Relaxed structures: amorphous Hf50Ta26Nb24 oxide

A learned potential made each cell by melting and quenching, and DFT then relaxed it at 0 K.

A cell of the glass, with its volume free (Hf15Nb8O70Ta8), relaxed in r2SCAN+rVV10:
101
Lattice="11.2131 0 0 0 11.2131 0 0 0 11.2131" pbc="T T T"
O 1.73 7.73 0.268
O 4.9 2.351 0.669
Hf 2.985 2.967 0.655
O 6.098 0.181 0.889
O 1.673 1.337 0.904
Ta 5.814 7.572 0.907
O 9.003 0.939 1.1
O 10.623 5.878 1.087
O 4.637 8.925 1.107
O 2.108 4.576 1.36
O 7.359 8.451 1.549
O 9.706 9.527 1.466
Hf 7.851 10.519 1.501
O 9.32 3.291 1.629
Hf 2.7 9.111 1.597
Nb 9.408 7.654 1.672
Hf 1.373 6.32 1.75
O 5.191 6.263 2.04
Hf 5.387 1.324 2.515
O 8.429 6.154 2.47
O 1.132 9.985 2.508
O 11.083 7.768 2.586
O 3.351 2.37 2.716
O 2.83 7.347 2.666
Hf 1.759 0.683 2.798
Hf 9.993 4.724 2.811
O 3.509 10.795 2.769
O 7.103 2.069 2.967
Hf 9.084 1.679 3.109
O 6.054 10.669 3.319
O 8.714 10.882 3.327
O 11.051 0.622 3.549
O 0.651 5.433 3.508
Hf 10.477 9.782 3.49
O 10.689 3.052 3.63
O 8.914 8.28 3.783
Hf 4.398 6.443 3.921
O 4.666 8.438 4.315
O 4.197 4.441 4.355
O 6.355 6.391 4.537
Nb 8.171 6.678 4.513
Nb 4.663 10.237 4.486
O 4.744 1.356 4.578
O 1.984 1.474 4.622
O 9.086 5.046 4.571
Ta 3.434 2.79 4.791
O 9.276 1.614 5.285
Hf 0.134 2.122 5.271
O 2.73 6.547 5.264
O 1.693 3.761 5.425
Nb 1.149 5.697 5.365
O 11.195 9.66 5.377
O 11.001 7 5.513
O 2.79 10.305 5.525
O 5.326 10.524 6.237
O 8.42 6.973 6.418
O 10.452 3.42 6.562
Nb 1.285 10.279 6.579
O 0.493 0.726 6.749
O 3.799 2.301 6.725
O 6.836 1.596 6.812
O 7.683 4.111 6.897
Hf 8.72 2.226 7.099
Ta 5.226 0.935 7.218
O 5.833 6.996 7.347
O 0.566 5.575 7.368
Hf 10.457 7.357 7.413
O 0.91 8.597 7.635
Ta 7.464 5.698 7.698
O 3.76 5.055 7.821
O 9.077 0.482 8.16
O 1.611 2.948 8.151
O 9.269 8.825 8.167
Nb 0.065 3.915 8.258
O 9.248 5.913 8.512
O 1.961 10.609 8.601
Ta 3.467 3.349 8.668
Nb 4.696 6.494 8.686
O 5.386 0.019 8.847
O 5.137 2.497 8.81
O 9.647 3.023 8.819
O 6.237 5.22 9.024
O 3.141 7.708 9.03
Nb 9.359 10.275 9.29
O 0.091 7.27 9.487
Ta 1.519 8.587 9.607
O 2.84 1.747 9.973
O 0.183 4.615 10.031
O 11.172 10.021 9.976
Ta 1.404 0.448 10.21
O 7.575 1.963 10.176
O 11.02 1.419 10.281
O 3.471 4.241 10.293
O 5.516 7.187 10.333
Hf 5.838 1.244 10.397
Ta 9.914 5.845 10.412
O 8.052 10.242 10.562
O 8.72 4.534 10.754
Hf 9.285 2.491 10.937
O 9.013 7.425 11.014
O 2.259 10.083 11.035

A cell of the glass, with its volume free (Hf16Nb7O72Ta9), relaxed in r2SCAN+rVV10:
104
Lattice="10.9015 0 0 0 10.9015 0 0 0 10.9015" pbc="T T T"
O 2.322 2.984 0.162
Nb 3.379 1.345 0.257
O 3.899 6.947 0.255
Nb 7.374 0.41 0.48
O 2.242 8.862 0.487
Nb 4.343 8.856 0.503
Ta 10.899 0.809 0.567
O 6.962 2.198 0.663
Ta 10.833 3.909 0.675
O 9.095 4.516 0.835
O 10.386 7.184 0.873
O 6.359 4.735 1.098
O 9.138 0.38 1.176
O 5.909 10.397 1.253
O 5.697 7.925 1.69
O 0.319 2.347 1.903
O 0.881 5.145 1.877
Hf 4.917 6.037 1.856
O 1.246 0.149 1.98
O 3.912 1.494 2.044
O 3.753 4.394 2.286
O 3.876 9.366 2.382
Nb 7.83 4.479 2.488
Hf 1.878 9.178 2.529
O 8.663 6.253 2.639
Nb 10.582 6.813 2.691
O 10.59 8.975 2.738
O 9.019 3.148 2.91
O 1.446 7.307 3.231
Hf 5.924 9.474 3.163
O 7.749 8.488 3.266
O 7.576 10.849 3.312
Hf 4.415 2.891 3.436
O 6.503 2.982 3.372
O 6.362 5.785 3.355
O 3.725 6.627 3.384
Hf 2.163 5.129 3.614
Hf 1.05 1.321 3.68
O 9.972 0.64 3.822
O 2.205 3.007 3.868
Ta 9.187 9.704 3.851
Hf 8.118 1.798 4.092
O 0.114 5.284 4.111
O 2.072 10.388 4.162
Ta 7.657 6.822 4.446
O 8.297 4.993 4.629
O 9.581 7.564 4.576
O 5.126 10.597 4.597
O 5.954 7.846 4.799
O 4.319 4.597 4.895
O 4.558 2.19 5.338
Hf 4.317 6.763 5.317
O 9.096 2.76 5.575
O 2.262 5.946 5.637
O 0.997 0.925 5.743
Hf 10.071 4.591 5.738
O 9.117 9.748 5.698
O 7.21 1.205 5.801
O 3.162 8.232 6.048
Hf 2.178 10.101 6.174
Ta 5.375 0.477 6.308
O 0.724 8.643 6.341
O 0.574 3.396 6.488
O 7.978 6.81 6.524
Ta 4.867 3.712 6.569
O 6.695 4.293 6.705
O 10.818 6.308 6.847
Hf 9.693 8.118 6.776
O 3.648 0.188 7.005
Ta 1.699 7.05 7.093
O 4.773 6.036 7.152
O 6.171 9.919 7.177
Hf 7.909 2.498 7.304
Ta 0.436 1.747 7.388
O 5.737 2.124 7.528
O 9.116 4.336 7.555
O 3.428 3.705 7.696
O 9.574 1.482 7.905
O 1.175 10.686 7.995
Nb 7.741 5.472 8.151
O 8.728 8.941 8.312
O 2.381 5.899 8.535
O 2.777 8.372 8.549
O 1.607 2.371 8.697
O 0.307 8.121 8.843
Hf 6.923 9.462 8.937
O 7.512 3.539 9.09
Hf 4.358 6.542 9.112
O 8.779 6.54 9.221
O 6.209 5.623 9.345
Ta 2.35 4.001 9.361
O 7.097 0.456 9.521
Nb 1.572 9.537 9.514
O 5.397 8.305 9.639
O 0.659 4.688 9.993
O 4.091 4.654 10.048
O 4.667 2.122 10.156
Hf 9.584 8.181 10.213
Hf 6.007 3.649 10.337
O 1.686 0.507 10.423
O 3.943 10.446 10.41
O 10.4 2.296 10.469
O 10.723 9.89 10.544
O 7.952 9.209 10.767

A cell of the glass, with its volume free (Hf16Nb8O72Ta8), relaxed in r2SCAN+rVV10:
104
Lattice="11.0409 0 0 0 11.0409 0 0 0 11.0409" pbc="T T T"
O 7.033 2.756 0.004
Nb 10.009 7.839 0.022
O 3.84 5.96 0.133
O 5.495 8.859 0.116
Hf 7.979 4.527 0.225
Hf 2.279 7.239 0.157
Hf 8.163 11.032 0.158
O 4.067 0.256 0.583
Ta 0.373 1.445 0.871
Hf 5.399 1.754 0.882
O 4.616 3.688 0.928
O 1.594 0.112 1.024
O 1.339 3.191 0.977
O 9.776 0.493 1.097
O 0.593 8.276 1.109
Nb 0.317 4.77 1.288
O 6.926 7.329 1.295
O 9.724 3.67 1.357
O 3.27 8.463 1.614
O 7.093 0.554 1.814
O 1.999 5.778 1.822
Ta 3.711 4.952 2.096
Hf 5.264 8.166 2.123
Ta 3.24 10.416 2.093
O 7.794 5.112 2.19
O 9.38 7.964 2.25
O 10.621 5.574 2.809
O 4.747 6.274 2.816
O 4.967 10.046 2.767
O 0.327 1.63 2.944
O 5.344 2.036 2.917
Ta 7.907 6.971 2.935
Hf 0.195 8.442 3.064
O 1.768 9.75 3.273
O 3.028 0.763 3.431
O 3.306 3.753 3.422
Ta 6.966 1.143 3.625
Hf 9.223 4.251 3.583
O 10.413 10.192 3.633
O 6.645 8.037 3.702
O 8.049 2.614 3.775
Nb 1.077 0.488 4.13
O 1.328 7.261 4.195
O 8.438 5.905 4.521
Hf 4.052 2.364 4.731
O 8.025 10.969 4.727
O 10.589 3.807 4.965
O 5.69 0.944 5.116
O 3.959 8.835 5.144
O 2.021 1.894 5.196
O 5.343 3.773 5.285
Nb 2.202 8.251 5.5
O 10.879 0.974 5.644
O 9.117 8.304 5.617
O 0.894 9.669 5.613
Hf 9.825 10.184 5.578
Ta 0.754 3.038 6.194
O 2.325 4.129 6.152
O 3.419 6.759 6.286
O 6.316 9.19 6.338
O 6.199 6.614 6.386
Hf 6.887 0.046 6.537
Ta 8.245 6.977 6.664
Ta 4.895 8.079 6.802
Hf 5.913 4.626 6.887
O 7.955 4.877 6.939
O 4.01 2.098 6.954
O 1.214 7.494 7.093
O 8.866 10.827 7.237
O 7.212 1.942 7.274
O 9.91 2.694 7.294
O 9.858 6.321 7.38
O 3.201 9.123 7.498
Hf 2.38 5.567 7.646
O 0.508 4.515 7.693
O 1.223 1.859 7.77
Nb 9.627 4.481 7.926
O 4.465 5.439 8.104
O 5.721 0.136 8.231
O 0.454 10.299 8.23
Hf 10.348 0.937 8.305
O 7.789 7.628 8.34
Nb 3.018 2.027 8.459
Nb 1.587 8.818 8.509
O 6.232 3.704 8.694
O 5.292 8.349 8.735
Nb 6.63 1.805 9.022
O 3.09 0.321 9.12
O 2.81 3.903 9.117
O 2.099 6.821 9.246
O 8.504 1.054 9.5
O 10.892 8.256 9.576
O 9.18 4.16 9.659
Hf 4.579 10.118 9.749
O 4.688 2.279 9.86
Hf 4.666 4.448 9.944
O 0.05 1.541 10.066
O 2.697 9.019 10.138
Hf 6.839 7.591 10.191
O 6.412 5.601 10.387
O 6.246 0.348 10.505
O 8.746 6.489 10.77
O 8.446 9.087 10.784
O 0.238 6.055 10.999

A cell of the glass, with its volume free (Hf16Nb8O72Ta8), relaxed in r2SCAN+rVV10:
104
Lattice="10.9311 0 0 0 10.9311 0 0 0 10.9311" pbc="T T T"
O 10.002 0.162 0.007
O 4.842 2.293 0.06
O 10.611 3.238 0.158
O 7.756 4.94 0.244
Nb 5.113 0.455 0.274
Nb 3.699 3.838 0.345
O 10.137 6.058 0.387
O 1.456 1.15 0.508
O 1.536 9.01 0.505
Hf 8.398 9.884 0.528
O 1.915 4.635 0.568
Hf 5.599 7.378 0.625
O 7.569 8.004 0.761
O 4.85 5.33 0.917
Ta 0.112 7.737 0.888
O 6.886 0.375 1.049
O 8.675 2.376 1.355
Hf 10.645 1.504 1.503
Hf 2.349 10.571 1.532
O 4.079 8.184 1.761
O 4.198 0.323 1.904
O 9.859 8.831 1.981
O 3.731 3.551 2.192
O 8.972 0.118 2.402
O 6.185 2.883 2.362
O 6.301 6.461 2.431
O 1.16 7.193 2.373
Ta 7.396 1.545 2.698
O 0.759 0.239 2.83
Nb 5.257 4.661 2.806
O 0.101 2.851 3.061
O 9.581 6.126 3.247
O 2.516 9.568 3.413
O 4.014 6.02 3.561
Nb 3.592 7.976 3.552
O 6.533 0.231 3.767
Hf 7.777 6.449 3.846
Nb 9.318 9.601 3.789
O 6.82 4.615 3.956
Hf 0.367 6.559 4.106
O 7.873 8.509 4.136
O 8.369 2.239 4.231
O 1.532 4.93 4.214
O 2.457 1.97 4.387
O 4.974 8.65 4.534
Nb 0.933 3.172 4.644
O 10.767 8.596 4.592
Hf 1.768 0.041 4.705
O 4.619 3.759 4.716
O 2.316 7.264 5.002
O 9.166 10.888 5.072
O 3.808 0.136 5.38
Hf 5.669 10.391 5.35
O 0.297 1.379 5.501
Hf 3.348 5.465 5.489
O 8.057 5.684 5.665
Nb 9.333 1.861 5.826
Hf 3.953 2.158 5.886
O 10.347 3.643 5.861
Hf 6.445 4.18 5.973
O 5.303 5.866 6.027
O 10.679 6.513 6.128
O 5.938 1.532 6.172
O 2.414 3.741 6.219
O 1.392 9.831 6.239
Ta 0.337 8.342 6.681
O 8.059 3.013 6.8
Hf 9.161 5.218 7.241
O 6.349 10.195 7.241
O 4.806 3.528 7.315
O 8.947 0.781 7.447
O 3.288 5.742 7.499
O 2.879 1.785 7.632
O 5.47 7.941 7.636
O 9.979 9.275 7.591
O 7.03 5.029 7.818
Hf 6.992 1.16 8.025
O 1.534 7.723 7.966
Ta 2.994 3.858 8.186
Hf 5.317 6.033 8.171
O 9.048 6.832 8.32
O 3.349 9.718 8.257
O 1.181 4.621 8.602
Ta 5.131 9.406 8.726
O 0.136 1.359 8.761
Ta 10.004 10.72 8.942
O 5.398 0.504 9.14
O 9.552 4.447 9.215
O 0.969 10.026 9.226
Hf 2.036 0.9 9.292
O 4.197 4.733 9.521
O 8.097 10.518 9.466
O 7.51 2.38 9.56
Ta 2.238 8.488 9.556
O 2.602 2.832 9.838
O 6.411 6.736 9.81
O 3.988 7.796 9.862
Hf 8.429 6.733 10.177
Nb 0.521 4.87 10.318
O 1.248 6.901 10.297
O 9.711 8.493 10.411
Ta 8.604 3.436 10.615
O 5.729 9.417 10.627
O 3.299 10.622 10.56

A cell of the glass, with its volume free (Hf16Nb7O72Ta9), relaxed in r2SCAN+rVV10:
104
Lattice="11.2049 0 0 0 11.2049 0 0 0 11.2049" pbc="T T T"
O 5.9 0.998 0.323
O 1.619 9.835 0.347
Hf 7.212 9.214 0.367
O 8.656 1.721 0.613
O 3.561 0.261 0.744
O 10.4 7.941 1.052
O 4.871 5.162 1.16
O 6.606 7.468 1.308
O 7.514 4.141 1.465
Hf 3.03 4.336 1.657
Hf 10.837 6.032 1.687
O 1.724 5.871 1.843
Nb 2.803 9.808 1.806
O 8.565 9.971 1.812
O 3.539 7.918 2.024
O 10.785 0.017 2.112
Ta 5.01 0.874 2.06
Ta 10.52 9.358 2.245
O 4.877 10.126 2.345
Hf 8.953 0.803 2.385
O 4.033 2.541 2.37
O 10.283 4.231 2.43
Nb 5.318 6.855 2.385
O 6.862 0.988 2.678
O 1.245 8.923 2.725
O 8.931 6.259 2.765
O 2.63 0.001 3.073
O 1.736 3.375 3.099
Ta 8.213 4.387 3.16
O 3.78 5.527 3.436
O 6.459 5.576 3.401
O 9.007 2.565 3.55
Hf 2.144 7.137 3.542
O 0.165 6.668 3.625
O 5.518 7.992 3.86
O 9.925 8.848 3.938
Hf 2.743 1.802 4.038
O 4.838 0.779 4.096
O 6.553 3.293 4.1
Hf 11.066 3.356 4.107
O 8.717 0.246 4.376
O 0.703 1.499 4.426
Hf 4.866 9.794 4.429
Nb 5.102 4.54 4.517
O 3.098 8.763 4.601
Ta 9.61 6.782 4.66
Hf 6.94 1.304 4.8
O 9.258 4.869 4.865
O 3.846 3.218 5.237
O 6.695 10.266 5.184
O 8.194 7.814 5.319
O 2.334 6.56 5.496
Hf 8.834 9.773 5.54
O 0.709 4.295 5.585
O 5.328 5.668 5.861
O 2.587 1.019 6.018
O 10.864 10.367 5.992
O 10.753 7.075 6.116
O 7.705 2.6 6.206
Ta 0.639 0.68 6.279
O 5.516 1.136 6.434
O 10.544 2.084 6.408
O 4.596 9.672 6.527
Hf 3.214 8.142 6.572
Hf 1.737 5.236 6.933
O 8.032 11.172 6.982
Hf 3.982 2.239 7.245
O 1.631 8.812 7.339
Nb 6.274 10.715 7.289
Ta 9.069 2.76 7.367
O 9.202 8.898 7.457
O 9.332 4.528 7.725
O 7.165 6.314 7.7
O 3.529 6.45 7.725
O 2.394 3.525 7.828
O 5.223 3.649 7.758
Hf 11.053 8.049 7.85
Hf 5.316 5.554 7.968
O 6.523 9.027 8.124
O 0.962 0.649 8.156
O 0.621 6.059 8.337
Nb 7.936 7.787 8.454
O 6.01 0.511 8.924
O 8.661 1.929 8.977
O 9.708 6.981 8.995
O 3.449 1.607 9.125
O 0.072 3.441 9.19
O 3.027 10.127 9.279
Ta 10.245 5.165 9.419
O 11.14 9.442 9.389
Nb 1.742 2.638 9.654
Ta 1.288 10.611 9.749
O 5.642 5.798 9.908
Hf 4.507 11.147 10.19
O 6.473 3.084 10.269
O 8.467 4.983 10.26
O 7.756 7.878 10.281
Ta 7.567 1.283 10.405
O 7.985 10.684 10.396
O 1.096 1.155 10.616
O 5.405 9.561 10.891
O 2.436 3.65 11.037
Nb 6.722 4.71 10.977
O 11.081 5.368 11.046

A cell of the glass, with its volume free (Hf16Nb8O72Ta8), relaxed in r2SCAN+rVV10:
104
Lattice="10.9702 0 0 0 10.9702 0 0 0 10.9702" pbc="T T T"
Ta 0.618 8.633 0.017
O 0.195 10.505 0.023
O 5.142 6.175 0.233
O 9.862 7.797 0.189
O 2.597 9.079 0.229
O 10.725 2.528 0.631
O 10.6 4.985 0.832
Nb 9.076 6.26 1.031
O 5.352 3.691 1.128
O 2.782 4.701 1.105
O 7.279 7.161 1.179
O 8.993 0.123 1.345
O 5.559 9.166 1.394
Nb 1.198 3.847 1.487
Nb 3.804 10.03 1.539
O 6.845 1.329 1.716
Nb 10.617 1.045 1.816
O 7.853 4.816 1.798
Ta 6.12 5.489 1.828
O 0.673 8.375 1.919
O 4.218 0.863 2.059
O 1.604 1.901 2.054
Ta 5.6 2.511 2.736
O 2.182 10.391 2.678
O 9.653 6.574 2.781
O 9.543 1.94 2.937
O 8.162 9.491 3.114
O 1.037 4.174 3.223
O 5.512 6.723 3.174
Ta 7.921 0.366 3.319
O 4.2 9.152 3.259
O 5.747 4.367 3.439
Hf 6.292 8.722 3.467
O 10.816 10.792 3.531
Ta 2.733 1.147 3.589
Ta 0.693 9.03 3.684
O 4.059 2.449 3.855
O 6.211 10.783 3.851
O 6.998 2.287 4.028
O 2.198 8.01 4.332
O 7.505 7.265 4.488
O 1.335 1.811 4.695
Ta 9.25 6.363 4.66
O 10.342 8.163 4.715
O 8.071 4.801 4.971
O 3.397 10.968 5
O 8.696 0.735 5.089
O 10.791 5.374 5.072
Hf 6.124 5.762 5.078
Nb 3.457 9.112 5.217
Hf 0.903 3.799 5.321
O 2.968 4.178 5.339
O 5.269 8.385 5.332
Hf 10.734 0.655 5.631
O 1.021 9.83 5.622
Hf 8.09 2.808 5.681
O 10.119 2.722 5.779
O 5.737 3.912 6.135
O 4.493 6.145 6.396
O 9.423 6.953 6.522
Nb 4.016 4.284 6.811
Hf 10.849 8.424 6.862
O 6.878 6.408 6.954
O 3.432 8.678 7.087
O 0.878 1.16 7.234
O 1.247 6.995 7.234
O 6.742 9.436 7.229
O 9.92 10.319 7.197
O 7.242 1.915 7.281
O 1.431 4.085 7.305
Hf 5.527 7.884 7.409
O 8.324 4.207 7.72
O 3.723 2.531 7.758
O 4.264 10.861 8.009
Hf 8.517 6.295 8.238
O 9.596 8.145 8.546
Hf 8.155 9.545 8.527
O 10.451 5.377 8.633
Nb 1.339 5.807 8.638
Hf 1.754 2.595 8.654
Nb 7.14 3.126 8.699
O 3.284 5.218 8.708
O 1.017 9.276 8.792
Hf 0.033 0.203 8.883
Hf 3.081 9.564 9.014
O 10.736 2.234 9.096
O 5.644 4.153 9.113
O 7.161 7.624 9.092
O 2.168 0.617 9.321
Ta 4.317 1.197 9.317
O 4.607 8.195 9.299
O 9.025 0.203 9.44
O 6.148 1.518 9.682
O 1.217 4.107 9.985
Hf 10.05 3.883 10.068
O 1.362 7.017 10.083
O 3.372 2.656 10.243
O 8.28 2.696 10.204
O 8.539 5.43 10.207
O 7.049 9.873 10.274
Hf 4.078 4.539 10.489
O 4.271 10.737 10.602
Hf 6.068 8.09 10.725
Hf 7.685 0.733 10.873
